Relaxed point defects in ZrMg2 (P-3m1)

Each is one defect in a periodic cell, named by the atoms that it adds and removes. Nearby atoms may have rearranged, and its site needn't be the most stable one. Unless it was free, the lattice is the bulk crystal's, which may come from another functional.

One interstitial H atom (HMg12Zr6), relaxed in r2SCAN with the lattice free:
19
Lattice="0 -0.0001 15.4556 4.8479 2.7989 15.4556 -4.8479 2.7989 15.4556" pbc="T T T"
Mg -0.009 1.86 11.561
Zr -0.001 1.856 16.695
Mg -0.013 1.862 21.929
Mg -3.233 3.721 24.46
Mg -0.001 3.721 24.467
Mg 3.231 3.721 24.467
Mg 1.615 4.644 27.016
Mg -1.608 4.659 27.016
Zr -3.233 3.721 29.614
Zr -0.001 3.721 29.66
Zr 3.231 3.721 29.66
Zr -1.616 4.655 32.15
Zr 1.615 4.654 32.15
H -3.233 3.721 32.979
Mg -0.001 3.721 34.806
Mg 3.231 3.721 34.806
Mg -3.233 3.721 34.923
Mg 1.615 4.641 37.385
Mg -1.605 4.661 37.385
